Relaxed structures from a DFT study of Ni on Ga's site in Ga2O3 (C2/m)

They can include metastable forms and reference structures, such as a clean host or a free molecule. Learned potentials proposed many of the starting structures, and made any amorphous part.

A periodic cell (Ga67NiO102, charge +1), relaxed in HSE06:
170
Lattice="-3.3664 -4.563 -11.2802 -1.3865 -12.168 5.6401 -10.8923 6.084 -5.6401" pbc="T T T"
Ga -13.568 1.52 -15.263
O -13.115 -4.558 -13.478
O -13.108 -1.521 -13.483
O -13.118 1.516 -13.486
Ga -10.2 -3.037 -12.937
Ga -10.197 0.003 -12.939
O -9.206 -1.515 -12.651
O -9.22 -4.561 -12.636
Ga -13.445 -6.079 -12.32
Ga -13.442 -3.038 -12.321
Ga -13.444 -0.004 -12.327
O -11.552 -6.08 -11.632
O -5.416 -4.568 -11.645
O -11.541 -3.044 -11.636
O -11.542 0.005 -11.646
O -13.609 -7.602 -10.907
O -7.471 -6.091 -10.905
O -13.601 -4.561 -10.91
O -7.461 -3.041 -10.92
O -13.594 -1.521 -10.915
Ga -11.704 -10.638 -10.227
Ga -11.724 -7.602 -10.23
Ga -5.573 -6.084 -10.25
Ga -11.703 -4.567 -10.226
Ga -5.582 -3.048 -10.23
Ga -11.7 -1.525 -10.233
Ga -11.705 1.517 -10.24
O -9.807 -7.605 -9.912
O -3.663 -6.086 -9.91
O -9.778 -4.583 -9.863
O -9.784 -1.525 -9.907
O -9.777 1.527 -9.925
Ga -8.805 -9.097 -9.605
Ga -8.805 -6.112 -9.603
Ga -8.798 -3.047 -9.619
Ga -8.804 -0.001 -9.615
O -12.036 -12.158 -9.075
O -12.03 -9.115 -9.056
O -5.928 -7.608 -9.1
O -12.03 -6.091 -9.055
O -5.933 -4.575 -9.07
O -12.034 -3.047 -9.071
O -5.919 -1.524 -9.074
O -12.031 -0.001 -9.077
O -12.042 3.036 -9.083
O -8.335 -12.151 -7.848
O -8.372 -9.026 -7.779
O -8.373 -6.182 -7.777
O -8.336 -3.057 -7.841
O -8.345 0 -7.842
Ga -5.453 -13.688 -7.3
Ga -5.451 -10.643 -7.301
Ga -11.555 -9.125 -7.289
Ga -5.472 -7.606 -7.341
Ga -11.556 -6.082 -7.288
Ga -5.454 -4.569 -7.299
Ga -11.583 -3.042 -7.296
Ga -5.455 -1.525 -7.297
Ga -11.582 0 -7.298
Ga -11.589 3.042 -7.305
O -4.471 -12.163 -7.004
O -10.58 -10.647 -7.006
O -4.482 -9.112 -7.002
O -10.514 -7.604 -6.995
O -4.484 -6.1 -7.001
O -10.581 -4.56 -7.001
O -4.472 -3.049 -7.006
O -10.593 -1.523 -7.006
O -10.596 1.524 -7.014
O -10.6 4.564 -7.017
Ga -8.682 -13.69 -6.696
Ga -8.683 -10.656 -6.682
Ga -8.685 -4.552 -6.676
Ga -2.548 -3.044 -6.694
Ga -8.682 -1.519 -6.685
Ga -8.684 1.524 -6.683
Ni -8.686 -7.604 -6.594
O -6.885 -7.604 -6.063
O -6.802 -13.682 -6.006
O -6.811 -10.617 -6.006
O -12.919 -9.117 -6.017
O -12.919 -6.097 -6.015
O -6.812 -4.592 -6.001
O -6.801 -1.53 -5.998
O -6.799 1.525 -6.003
O -8.847 -12.145 -5.277
O -8.858 -9.032 -5.318
O -8.859 -6.177 -5.316
O -2.706 -4.564 -5.279
O -8.848 -3.064 -5.268
O -2.714 -1.525 -5.28
O -8.848 -0.001 -5.272
O -8.847 3.049 -5.277
Ga -6.965 -12.176 -4.59
Ga -6.944 -9.137 -4.582
Ga -13.115 -7.606 -4.598
Ga -6.942 -6.071 -4.58
Ga -6.962 -3.033 -4.583
Ga -6.961 0.005 -4.587
Ga -6.952 3.047 -4.591
O -5.057 -15.214 -4.271
O -5.057 -12.161 -4.272
O -5.044 -9.118 -4.286
O -11.199 -7.606 -4.281
O -5.042 -6.09 -4.284
O -11.168 -4.57 -4.282
O -5.051 -3.05 -4.268
O -11.183 -1.52 -4.265
O -5.046 0 -4.272
O -11.185 1.522 -4.268
Ga -4.073 -13.688 -3.982
Ga -4.058 -10.646 -3.983
Ga -10.215 -9.11 -3.971
Ga -4.042 -7.606 -3.98
Ga -10.217 -6.099 -3.97
Ga -4.05 -4.564 -3.983
Ga -10.197 -3.04 -3.97
Ga -4.063 -1.524 -3.982
Ga -10.194 0.002 -3.977
Ga -10.195 3.042 -3.981
O -7.278 -7.604 -3.454
O -7.323 -10.638 -3.443
O -7.32 -4.572 -3.437
O -7.3 -1.518 -3.427
O -7.291 1.528 -3.432
O -3.613 -13.691 -2.209
O -3.601 -10.647 -2.211
O -9.726 -9.118 -2.21
O -3.598 -7.607 -2.206
O -9.73 -6.086 -2.209
O -3.607 -4.569 -2.204
O -9.741 -3.04 -2.195
O -3.608 -1.523 -2.204
O -3.597 1.521 -2.21
Ga -6.846 -10.648 -1.662
Ga -6.838 -7.608 -1.664
Ga -6.847 -4.565 -1.655
Ga -6.84 -1.519 -1.65
O -5.857 -12.168 -1.38
O -5.851 -9.13 -1.386
O -5.856 -6.085 -1.37
O -11.991 -4.564 -1.373
O -5.858 -3.046 -1.374
Ga -3.935 -12.169 -1.056
Ga -3.933 -9.13 -1.05
Ga -10.073 -7.602 -1.035
Ga -3.939 -6.088 -1.046
Ga -10.079 -4.563 -1.04
Ga -3.941 -3.045 -1.049
Ga -3.94 0.001 -1.05
O -2.039 -9.132 -0.365
O -8.176 -7.597 -0.362
O -2.042 -6.084 -0.365
O -8.188 -4.564 -0.354
O -2.047 -3.045 -0.375
O -4.091 -10.655 0.356
O -4.094 -7.607 0.357
O -10.235 -6.079 0.368
O -4.103 -4.563 0.374
Ga -2.203 -10.648 1.041
Ga -2.205 -7.604 1.047
Ga -2.202 -4.567 1.03
O -6.421 -9.12 1.367
O -6.411 -6.063 1.409
Ga -5.44 -10.648 1.653
Ga -5.434 -7.6 1.655
O -2.538 -12.167 2.199
O -2.535 -9.128 2.201
O -2.56 -6.078 2.207
Ga -2.089 -12.168 3.979

A periodic cell (Ga67NiO102, net moment 1 μB), relaxed in HSE06:
170
Lattice="-3.3664 -4.563 -11.2802 -1.3865 -12.168 5.6401 -10.8923 6.084 -5.6401" pbc="T T T"
Ga -13.564 1.517 -15.265
O -13.117 -4.559 -13.482
O -13.114 -1.523 -13.483
O -13.117 1.511 -13.486
Ga -10.207 -3.038 -12.934
Ga -10.206 0.003 -12.932
O -9.217 -4.56 -12.655
O -9.217 -1.518 -12.647
Ga -13.441 -6.085 -12.326
Ga -13.456 -3.04 -12.324
Ga -13.457 -0.006 -12.326
O -5.407 -4.563 -11.654
O -11.553 -6.079 -11.645
O -11.558 -3.038 -11.644
O -11.558 -0.001 -11.644
O -13.596 -7.604 -10.916
O -7.464 -6.078 -10.929
O -13.608 -4.559 -10.913
O -7.46 -3.041 -10.92
O -13.612 -1.521 -10.914
Ga -11.7 -10.637 -10.225
Ga -11.704 -7.598 -10.232
Ga -5.575 -6.082 -10.247
Ga -11.714 -4.559 -10.232
Ga -5.568 -3.043 -10.239
Ga -11.718 -1.521 -10.234
Ga -11.716 1.514 -10.236
O -9.791 -7.586 -9.918
O -3.66 -6.088 -9.916
O -9.801 -4.552 -9.921
O -9.804 -1.52 -9.91
O -9.81 1.508 -9.898
Ga -8.801 -9.091 -9.582
Ga -8.8 -6.067 -9.614
Ga -8.809 -3.037 -9.629
Ga -8.81 -0.005 -9.613
O -12.038 -12.159 -9.071
O -12.028 -9.113 -9.062
O -5.918 -7.607 -9.097
O -12.035 -6.083 -9.066
O -5.897 -4.562 -9.084
O -12.055 -3.04 -9.074
O -5.899 -1.529 -9.073
O -12.061 -0.003 -9.073
O -12.049 3.038 -9.08
O -8.305 -6.035 -7.868
O -8.34 -3.02 -7.856
O -8.348 -12.149 -7.831
O -8.363 -9.07 -7.785
O -8.351 0.005 -7.838
Ga -5.448 -13.692 -7.3
Ga -5.456 -10.65 -7.295
Ga -11.549 -9.115 -7.289
Ga -5.496 -7.608 -7.323
Ga -11.544 -6.083 -7.298
Ga -5.457 -4.569 -7.305
Ga -11.588 -3.037 -7.301
Ga -5.446 -1.528 -7.297
Ga -11.593 0.002 -7.3
Ga -11.591 3.042 -7.305
O -4.463 -12.169 -7.011
O -10.597 -10.65 -6.995
O -4.487 -9.115 -7.008
O -10.525 -7.599 -7.013
O -4.489 -6.101 -7.008
O -10.587 -4.549 -7.012
O -4.462 -3.051 -7.008
O -10.603 -1.516 -7.009
O -10.604 1.522 -7.007
O -10.599 4.562 -7.014
Ga -8.687 -13.683 -6.684
Ga -8.667 -4.56 -6.729
Ga -2.543 -3.046 -6.693
Ga -8.686 -1.517 -6.685
Ga -8.688 1.521 -6.675
Ga -8.691 -10.634 -6.647
Ni -8.677 -7.596 -6.616
O -6.792 -13.692 -6.005
O -6.792 -10.656 -5.993
O -12.922 -9.122 -6.015
O -6.872 -7.613 -6.039
O -12.913 -6.094 -6.018
O -6.796 -4.561 -5.998
O -6.794 -1.518 -6.002
O -6.793 1.521 -5.993
O -8.847 -12.182 -5.263
O -8.849 -6.136 -5.314
O -2.714 -4.564 -5.278
O -8.846 -3.046 -5.282
O -2.703 -1.524 -5.281
O -8.849 0.002 -5.27
O -8.847 3.044 -5.266
O -8.846 -9.194 -5.222
Ga -6.955 -12.178 -4.588
Ga -6.983 -9.15 -4.57
Ga -13.094 -7.612 -4.601
Ga -6.965 -6.081 -4.596
Ga -6.961 -3.04 -4.597
Ga -6.955 0.003 -4.588
Ga -6.953 3.047 -4.586
O -5.038 -15.212 -4.278
O -5.04 -12.172 -4.271
O -5.06 -9.122 -4.277
O -11.181 -7.623 -4.275
O -5.054 -6.088 -4.279
O -11.167 -4.577 -4.28
O -5.046 -3.042 -4.269
O -11.182 -1.527 -4.27
O -5.039 0.005 -4.269
O -11.187 1.517 -4.27
Ga -4.051 -13.692 -3.984
Ga -4.066 -10.644 -3.982
Ga -10.203 -9.146 -3.961
Ga -4.064 -7.607 -3.977
Ga -10.193 -6.107 -3.989
Ga -4.061 -4.565 -3.981
Ga -10.189 -3.049 -3.985
Ga -4.053 -1.52 -3.987
Ga -10.199 -0.003 -3.979
Ga -10.201 3.038 -3.979
O -7.282 -10.669 -3.414
O -7.291 -7.606 -3.439
O -7.312 -4.569 -3.439
O -7.297 -1.52 -3.435
O -7.293 1.526 -3.43
O -3.598 -13.695 -2.209
O -3.604 -10.646 -2.208
O -9.737 -9.128 -2.189
O -3.609 -7.605 -2.202
O -9.733 -6.09 -2.212
O -3.612 -4.567 -2.203
O -9.737 -3.043 -2.207
O -3.599 -1.521 -2.212
O -3.595 1.527 -2.206
Ga -6.838 -7.61 -1.659
Ga -6.841 -4.565 -1.661
Ga -6.838 -1.518 -1.659
Ga -6.829 -10.659 -1.641
O -5.84 -12.179 -1.361
O -5.85 -9.129 -1.366
O -5.856 -6.086 -1.368
O -11.983 -4.566 -1.376
O -5.855 -3.043 -1.379
Ga -3.921 -12.173 -1.054
Ga -3.935 0.002 -1.052
Ga -3.934 -9.128 -1.043
Ga -10.071 -7.604 -1.037
Ga -3.943 -6.084 -1.037
Ga -10.069 -4.565 -1.05
Ga -3.94 -3.039 -1.047
O -2.041 -9.128 -0.365
O -8.177 -7.601 -0.357
O -2.048 -6.084 -0.363
O -8.182 -4.564 -0.361
O -2.047 -3.044 -0.374
O -4.087 -10.653 0.362
O -4.097 -7.606 0.369
O -10.23 -6.082 0.367
O -4.104 -4.561 0.377
Ga -2.194 -10.652 1.04
Ga -2.206 -7.607 1.049
Ga -2.209 -4.567 1.037
O -6.421 -9.116 1.376
O -6.415 -6.058 1.398
Ga -5.436 -10.642 1.658
Ga -5.438 -7.59 1.673
O -2.531 -12.172 2.196
O -2.533 -9.133 2.203
O -2.549 -6.085 2.209
Ga -2.081 -12.169 3.974

A periodic cell (Ga67NiO102, charge -1, net moment 2 μB), relaxed in HSE06:
170
Lattice="-3.3664 -4.563 -11.2802 -1.3865 -12.168 5.6401 -10.8923 6.084 -5.6401" pbc="T T T"
Ga -13.558 1.519 -15.26
O -13.105 -4.564 -13.489
O -13.106 -1.524 -13.486
O -13.105 1.517 -13.484
Ga -10.209 -3.043 -12.94
Ga -10.209 0.002 -12.94
O -9.216 -4.561 -12.656
O -9.225 -1.523 -12.649
Ga -13.439 -6.087 -12.33
Ga -13.452 -3.044 -12.328
Ga -13.451 -0.003 -12.326
O -11.551 -6.085 -11.654
O -5.407 -4.56 -11.645
O -11.558 -3.041 -11.649
O -11.558 -0.006 -11.645
O -13.598 -7.607 -10.922
O -7.462 -6.08 -10.916
O -13.607 -4.561 -10.921
O -7.464 -3.044 -10.91
O -13.611 -1.522 -10.916
Ga -11.713 -10.65 -10.236
Ga -11.703 -7.607 -10.228
Ga -5.574 -6.082 -10.227
Ga -11.714 -4.562 -10.239
Ga -5.563 -3.036 -10.237
Ga -11.717 -1.521 -10.237
Ga -11.714 1.521 -10.237
O -9.792 -7.605 -9.916
O -3.653 -6.084 -9.915
O -9.805 -4.562 -9.929
O -9.803 -1.524 -9.91
O -9.807 1.513 -9.902
Ga -8.805 -9.129 -9.594
Ga -8.805 -6.081 -9.596
Ga -8.815 -3.048 -9.615
Ga -8.81 -0.004 -9.623
O -12.056 -12.173 -9.076
O -12.066 -9.135 -9.087
O -5.893 -7.604 -9.074
O -12.066 -6.076 -9.089
O -5.884 -4.552 -9.081
O -12.056 -3.039 -9.079
O -5.896 -1.518 -9.074
O -12.057 0 -9.077
O -12.05 3.044 -9.075
O -8.287 -9.193 -7.867
O -8.287 -6.018 -7.87
O -8.357 -12.179 -7.837
O -8.356 -3.032 -7.843
O -8.357 -0.001 -7.845
Ga -5.449 -13.69 -7.299
Ga -5.457 -10.648 -7.299
Ga -11.591 -9.119 -7.307
Ga -5.479 -7.605 -7.284
Ga -11.59 -6.091 -7.309
Ga -5.453 -4.562 -7.3
Ga -11.592 -3.044 -7.303
Ga -5.444 -1.52 -7.299
Ga -11.596 -0.001 -7.303
Ga -11.594 3.041 -7.301
O -4.459 -12.171 -7.015
O -10.613 -10.649 -7.013
O -4.467 -9.127 -7.02
O -10.646 -7.605 -7.044
O -4.466 -6.085 -7.019
O -10.611 -4.562 -7.017
O -4.456 -3.04 -7.012
O -10.609 -1.52 -7.013
O -10.608 1.519 -7.01
O -10.606 4.561 -7.009
Ga -8.693 -13.685 -6.675
Ga -8.685 -10.623 -6.691
Ni -8.675 -7.605 -6.651
Ga -8.682 -4.588 -6.694
Ga -2.546 -3.044 -6.683
Ga -8.69 -1.526 -6.684
Ga -8.691 1.519 -6.688
O -6.791 -13.698 -6.002
O -6.778 -10.675 -5.992
O -12.943 -9.136 -6.001
O -12.941 -6.075 -6
O -6.777 -4.535 -5.996
O -6.79 -1.51 -6.006
O -6.795 1.521 -6.004
O -6.737 -7.606 -5.938
O -8.849 -12.189 -5.27
O -2.715 -4.565 -5.274
O -8.846 -3.023 -5.277
O -2.706 -1.518 -5.273
O -8.85 0.003 -5.277
O -8.852 3.037 -5.275
O -8.835 -9.206 -5.245
O -8.834 -6.006 -5.247
Ga -6.953 -12.161 -4.595
Ga -6.967 -9.116 -4.601
Ga -13.085 -7.606 -4.6
Ga -6.968 -6.093 -4.602
Ga -6.954 -3.048 -4.599
Ga -6.955 -0.002 -4.598
Ga -6.961 3.041 -4.595
O -5.031 -15.208 -4.271
O -5.032 -12.174 -4.264
O -5.041 -9.131 -4.25
O -11.173 -7.608 -4.268
O -5.042 -6.077 -4.252
O -11.19 -4.562 -4.264
O -5.035 -3.032 -4.267
O -11.18 -1.526 -4.274
O -5.039 0.005 -4.266
O -11.183 1.518 -4.276
Ga -4.041 -13.69 -3.978
Ga -4.053 -10.648 -3.976
Ga -10.185 -9.137 -3.99
Ga -4.065 -7.603 -3.978
Ga -10.183 -6.081 -3.992
Ga -4.058 -4.558 -3.974
Ga -10.19 -3.047 -3.988
Ga -4.048 -1.514 -3.975
Ga -10.198 -0.003 -3.983
Ga -10.2 3.04 -3.98
O -7.274 -10.653 -3.425
O -7.312 -7.605 -3.416
O -7.275 -4.556 -3.429
O -7.288 -1.52 -3.438
O -7.295 1.518 -3.437
O -3.591 -13.69 -2.201
O -3.598 -10.646 -2.198
O -9.75 -9.131 -2.203
O -3.6 -7.602 -2.2
O -9.747 -6.086 -2.205
O -3.595 -4.557 -2.199
O -9.738 -3.044 -2.211
O -3.595 -1.517 -2.2
O -3.602 1.522 -2.197
Ga -6.829 -10.647 -1.655
Ga -6.837 -7.604 -1.654
Ga -6.83 -4.561 -1.657
Ga -6.835 -1.521 -1.662
O -5.842 -12.169 -1.36
O -5.848 -9.123 -1.355
O -5.847 -6.084 -1.364
O -11.988 -4.564 -1.37
O -5.845 -3.038 -1.369
Ga -10.076 -7.607 -1.053
Ga -10.07 -4.565 -1.051
Ga -3.929 -12.168 -1.04
Ga -3.935 -9.122 -1.042
Ga -3.936 -6.079 -1.04
Ga -3.935 -3.038 -1.034
Ga -3.936 0.001 -1.036
O -2.046 -9.122 -0.364
O -8.187 -7.61 -0.363
O -2.045 -6.085 -0.365
O -8.183 -4.564 -0.37
O -2.042 -3.04 -0.362
O -4.098 -10.641 0.372
O -4.098 -7.603 0.372
O -10.237 -6.09 0.36
O -4.097 -4.562 0.366
Ga -2.204 -10.65 1.046
Ga -2.204 -7.609 1.045
Ga -2.211 -4.563 1.054
O -6.434 -9.123 1.376
O -6.438 -6.085 1.358
Ga -5.442 -10.64 1.668
Ga -5.446 -7.598 1.67
O -2.542 -12.172 2.206
O -2.542 -9.128 2.206
O -2.522 -6.093 2.2
Ga -2.083 -12.169 3.979

A periodic cell (Ga67NiO102, charge +1), relaxed in DD-r2SCAN (26.5% exact exchange):
170
Lattice="-3.3153 -4.5262 -11.2031 -1.3831 -12.0698 5.6015 -10.7797 6.0349 -5.6015" pbc="T T T"
Ga -13.408 1.508 -15.158
O -12.959 -4.521 -13.386
O -12.952 -1.509 -13.391
O -12.961 1.504 -13.394
Ga -10.084 0.003 -12.851
Ga -10.086 -3.012 -12.849
O -9.109 -4.524 -12.553
O -9.096 -1.503 -12.567
Ga -13.295 -6.03 -12.235
Ga -13.291 -3.014 -12.236
Ga -13.293 -0.003 -12.242
O -5.342 -4.531 -11.561
O -11.409 -3.02 -11.553
O -11.41 0.005 -11.562
O -11.42 -6.031 -11.549
O -13.464 -7.541 -10.837
O -7.384 -6.042 -10.835
O -13.456 -4.524 -10.839
O -7.375 -3.016 -10.849
O -13.448 -1.509 -10.844
Ga -11.577 -10.552 -10.158
Ga -11.597 -7.541 -10.161
Ga -5.504 -6.036 -10.18
Ga -11.576 -4.53 -10.156
Ga -5.513 -3.024 -10.16
Ga -11.573 -1.512 -10.163
Ga -11.578 1.505 -10.17
O -9.669 1.515 -9.855
O -9.699 -7.543 -9.842
O -3.613 -6.037 -9.839
O -9.671 -4.546 -9.794
O -9.677 -1.513 -9.837
Ga -8.694 -3.023 -9.554
Ga -8.7 -9.024 -9.539
Ga -8.7 -6.063 -9.537
Ga -8.699 -0.001 -9.549
O -11.914 -12.06 -9.012
O -11.908 -9.042 -8.994
O -5.865 -7.547 -9.035
O -11.908 -6.042 -8.993
O -5.87 -4.539 -9.007
O -11.913 -3.022 -9.009
O -5.856 -1.512 -9.011
O -11.91 -0.001 -9.014
O -11.92 3.012 -9.02
O -8.235 -12.053 -7.795
O -8.237 -3.033 -7.788
O -8.245 0 -7.789
O -8.276 -8.949 -7.726
O -8.276 -6.136 -7.724
Ga -5.393 -13.578 -7.251
Ga -5.391 -10.558 -7.251
Ga -5.41 -7.545 -7.289
Ga -11.472 3.017 -7.255
Ga -11.439 -9.051 -7.24
Ga -11.44 -6.034 -7.238
Ga -5.393 -4.532 -7.249
Ga -11.466 -3.018 -7.246
Ga -5.395 -1.512 -7.248
Ga -11.466 -0.001 -7.248
O -4.414 -12.066 -6.959
O -10.466 -10.561 -6.961
O -4.424 -9.039 -6.956
O -4.425 -6.05 -6.956
O -10.467 -4.525 -6.956
O -4.414 -3.024 -6.961
O -10.479 -1.511 -6.961
O -10.481 1.511 -6.968
O -10.485 4.527 -6.971
O -10.4 -7.543 -6.95
Ga -8.587 -13.58 -6.65
Ga -8.588 -10.57 -6.637
Ni -8.59 -7.543 -6.55
Ga -8.59 -4.516 -6.631
Ga -2.51 -3.019 -6.648
Ga -8.587 -1.507 -6.639
Ga -8.589 1.511 -6.637
O -6.725 -13.572 -5.961
O -6.735 -10.53 -5.963
O -12.784 -9.044 -5.972
O -6.807 -7.543 -6.019
O -12.785 -6.048 -5.971
O -6.735 -4.556 -5.958
O -6.724 -1.518 -5.954
O -6.721 1.512 -5.958
O -8.768 -8.957 -5.286
O -8.769 -6.129 -5.284
O -8.756 -12.048 -5.245
O -2.673 -4.527 -5.247
O -8.758 -3.039 -5.236
O -2.682 -1.513 -5.247
O -8.757 -0.002 -5.24
O -8.756 3.024 -5.244
Ga -6.893 -12.078 -4.559
Ga -6.873 -9.063 -4.552
Ga -12.984 -7.545 -4.567
Ga -6.871 -6.023 -4.55
Ga -6.891 -3.01 -4.552
Ga -6.889 0.004 -4.556
Ga -6.88 3.022 -4.561
O -4.991 -9.044 -4.255
O -4.988 -6.042 -4.253
O -11.057 -4.533 -4.251
O -5.004 -15.091 -4.239
O -5.004 -12.062 -4.24
O -11.086 -7.544 -4.249
O -4.998 -3.026 -4.237
O -11.073 -1.507 -4.233
O -4.993 -0.001 -4.241
O -11.074 1.51 -4.236
Ga -4.023 -13.578 -3.955
Ga -4.007 -10.56 -3.956
Ga -3.992 -7.544 -3.952
Ga -4 -4.528 -3.955
Ga -4.013 -1.512 -3.955
Ga -10.086 3.018 -3.953
Ga -10.104 -9.037 -3.944
Ga -10.107 -6.05 -3.943
Ga -10.089 -3.015 -3.943
Ga -10.086 0.002 -3.949
O -7.256 -10.552 -3.42
O -7.212 -7.543 -3.431
O -7.253 -4.536 -3.414
O -7.233 -1.506 -3.404
O -7.224 1.516 -3.408
O -3.566 -13.58 -2.195
O -3.555 -10.561 -2.196
O -9.622 -9.045 -2.195
O -3.551 -7.546 -2.191
O -9.626 -6.037 -2.194
O -3.56 -4.533 -2.19
O -9.636 -3.016 -2.181
O -3.562 -1.511 -2.19
O -3.551 1.509 -2.195
Ga -6.783 -10.563 -1.652
Ga -6.776 -7.547 -1.653
Ga -6.785 -4.529 -1.645
Ga -6.778 -1.507 -1.64
O -5.796 -12.069 -1.374
O -5.791 -9.056 -1.379
O -5.796 -6.036 -1.365
O -11.873 -4.527 -1.366
O -5.798 -3.022 -1.367
Ga -3.894 -12.071 -1.048
Ga -3.893 -9.057 -1.042
Ga -9.974 -7.541 -1.028
Ga -3.898 -6.039 -1.038
Ga -9.98 -4.526 -1.033
Ga -3.901 -3.021 -1.042
Ga -3.899 0 -1.042
O -2.016 -9.059 -0.359
O -8.096 -7.535 -0.355
O -2.02 -6.035 -0.358
O -2.025 -3.02 -0.368
O -8.107 -4.527 -0.349
O -4.056 -10.569 0.35
O -4.058 -7.546 0.352
O -10.141 -6.03 0.362
O -4.067 -4.526 0.367
Ga -2.185 -10.562 1.034
Ga -2.188 -7.543 1.04
Ga -2.185 -4.53 1.023
O -6.365 -9.048 1.36
O -6.355 -6.014 1.402
Ga -5.386 -10.563 1.642
Ga -5.381 -7.539 1.644
O -2.526 -12.068 2.185
O -2.523 -9.054 2.187
O -2.548 -6.028 2.194
Ga -2.081 -12.07 3.951

A periodic cell (Ga67NiO102, net moment 1 μB), relaxed in DD-r2SCAN (26.5% exact exchange):
170
Lattice="-3.3153 -4.5262 -11.2031 -1.3831 -12.0698 5.6015 -10.7797 6.0349 -5.6015" pbc="T T T"
Ga -13.405 1.505 -15.159
O -12.961 -4.522 -13.39
O -12.959 -1.51 -13.392
O -12.961 1.5 -13.394
Ga -10.093 -3.014 -12.846
Ga -10.093 0.003 -12.845
O -9.106 -4.523 -12.571
O -9.106 -1.505 -12.564
Ga -13.292 -6.035 -12.241
Ga -13.305 -3.015 -12.239
Ga -13.307 -0.005 -12.241
O -11.421 -6.03 -11.561
O -5.334 -4.526 -11.57
O -11.426 -3.013 -11.561
O -11.427 -0.001 -11.561
O -7.377 -6.029 -10.858
O -13.451 -7.543 -10.845
O -13.463 -4.523 -10.842
O -7.374 -3.017 -10.849
O -13.467 -1.509 -10.843
Ga -11.574 -10.551 -10.156
Ga -11.577 -7.537 -10.163
Ga -5.506 -6.033 -10.177
Ga -11.587 -4.522 -10.163
Ga -5.5 -3.018 -10.169
Ga -11.591 -1.509 -10.165
Ga -11.59 1.503 -10.166
O -9.693 -4.516 -9.85
O -9.683 -7.526 -9.847
O -3.61 -6.038 -9.846
O -9.696 -1.507 -9.839
O -9.702 1.496 -9.828
Ga -8.704 -3.012 -9.561
Ga -8.697 -9.019 -9.519
Ga -8.695 -6.019 -9.548
Ga -8.705 -0.005 -9.547
O -11.918 -12.061 -9.009
O -11.907 -9.04 -9
O -5.855 -7.545 -9.034
O -11.914 -6.034 -9.003
O -5.833 -4.525 -9.021
O -11.933 -3.015 -9.011
O -5.836 -1.516 -9.01
O -11.939 -0.002 -9.011
O -11.927 3.014 -9.018
O -8.248 -12.052 -7.779
O -8.207 -5.986 -7.814
O -8.24 -2.996 -7.801
O -8.25 0.005 -7.785
O -8.261 -9.003 -7.737
Ga -5.389 -13.581 -7.251
Ga -5.433 -7.546 -7.273
Ga -5.398 -4.531 -7.255
Ga -11.471 -3.013 -7.252
Ga -11.476 0.003 -7.251
Ga -11.473 3.018 -7.255
Ga -5.397 -10.563 -7.246
Ga -11.434 -9.042 -7.24
Ga -11.429 -6.034 -7.248
Ga -5.387 -1.515 -7.247
O -4.407 -12.07 -6.966
O -10.483 -10.565 -6.951
O -4.429 -9.041 -6.963
O -10.413 -7.539 -6.969
O -4.431 -6.051 -6.962
O -10.474 -4.512 -6.966
O -4.406 -3.026 -6.963
O -10.488 -1.504 -6.964
O -10.49 1.51 -6.962
O -10.485 4.526 -6.969
Ga -8.573 -4.523 -6.679
Ga -8.592 -13.573 -6.638
Ga -8.595 -10.549 -6.604
Ni -8.581 -7.535 -6.572
Ga -2.506 -3.021 -6.647
Ga -8.591 -1.504 -6.638
Ga -8.593 1.509 -6.629
O -6.716 -13.581 -5.96
O -12.787 -9.048 -5.97
O -6.791 -7.551 -5.994
O -12.779 -6.044 -5.973
O -6.718 -4.524 -5.953
O -6.717 -1.505 -5.957
O -6.715 -10.569 -5.948
O -6.716 1.51 -5.949
O -8.759 -6.079 -5.276
O -8.757 -12.083 -5.231
O -8.756 -9.117 -5.192
O -2.682 -4.527 -5.245
O -8.756 -3.02 -5.249
O -2.671 -1.512 -5.248
O -8.759 0.002 -5.238
O -8.757 3.02 -5.235
Ga -6.883 -12.079 -4.557
Ga -12.964 -7.55 -4.57
Ga -6.894 -6.03 -4.563
Ga -6.889 -3.014 -4.565
Ga -6.883 0.003 -4.557
Ga -6.881 3.022 -4.555
Ga -6.91 -9.076 -4.54
O -4.985 -15.088 -4.246
O -4.987 -12.073 -4.239
O -5.007 -9.048 -4.246
O -11.069 -7.559 -4.244
O -5.001 -6.038 -4.248
O -11.057 -4.538 -4.247
O -4.993 -3.017 -4.237
O -11.072 -1.514 -4.238
O -4.986 0.005 -4.237
O -11.076 1.505 -4.238
Ga -4.001 -13.58 -3.956
Ga -4.016 -10.557 -3.955
Ga -10.085 -6.055 -3.96
Ga -4.011 -4.528 -3.954
Ga -10.081 -3.023 -3.957
Ga -4.003 -1.508 -3.959
Ga -10.09 -0.003 -3.951
Ga -10.092 3.014 -3.952
Ga -10.095 -9.071 -3.934
Ga -4.014 -7.545 -3.95
O -7.215 -10.582 -3.391
O -7.225 -7.543 -3.416
O -7.244 -4.53 -3.413
O -7.23 -1.507 -3.41
O -7.226 1.513 -3.407
O -3.552 -13.583 -2.194
O -3.558 -10.559 -2.193
O -9.633 -9.053 -2.176
O -3.563 -7.543 -2.188
O -9.629 -6.04 -2.196
O -3.565 -4.53 -2.189
O -9.633 -3.018 -2.192
O -3.552 -1.508 -2.197
O -3.549 1.515 -2.191
Ga -6.767 -10.572 -1.631
Ga -6.776 -7.548 -1.648
Ga -6.778 -4.527 -1.649
Ga -6.775 -1.506 -1.647
O -5.781 -12.079 -1.354
O -5.79 -9.055 -1.36
O -5.796 -6.037 -1.362
O -11.865 -4.528 -1.369
O -5.794 -3.018 -1.371
Ga -3.881 -12.074 -1.046
Ga -3.894 -9.054 -1.036
Ga -9.973 -7.542 -1.03
Ga -3.903 -6.035 -1.03
Ga -9.971 -4.527 -1.041
Ga -3.9 -3.014 -1.04
Ga -3.894 0.002 -1.044
O -2.019 -9.054 -0.359
O -8.097 -7.539 -0.351
O -2.025 -6.035 -0.357
O -8.101 -4.526 -0.355
O -2.024 -3.02 -0.368
O -4.052 -10.566 0.356
O -4.061 -7.544 0.363
O -10.136 -6.032 0.361
O -4.068 -4.524 0.369
Ga -2.178 -10.565 1.033
Ga -2.189 -7.545 1.041
Ga -2.191 -4.53 1.03
O -6.366 -9.043 1.369
O -6.359 -6.011 1.389
Ga -5.382 -10.556 1.647
Ga -5.385 -7.53 1.661
O -2.519 -12.073 2.182
O -2.522 -9.058 2.188
O -2.537 -6.035 2.194
Ga -2.073 -12.07 3.946
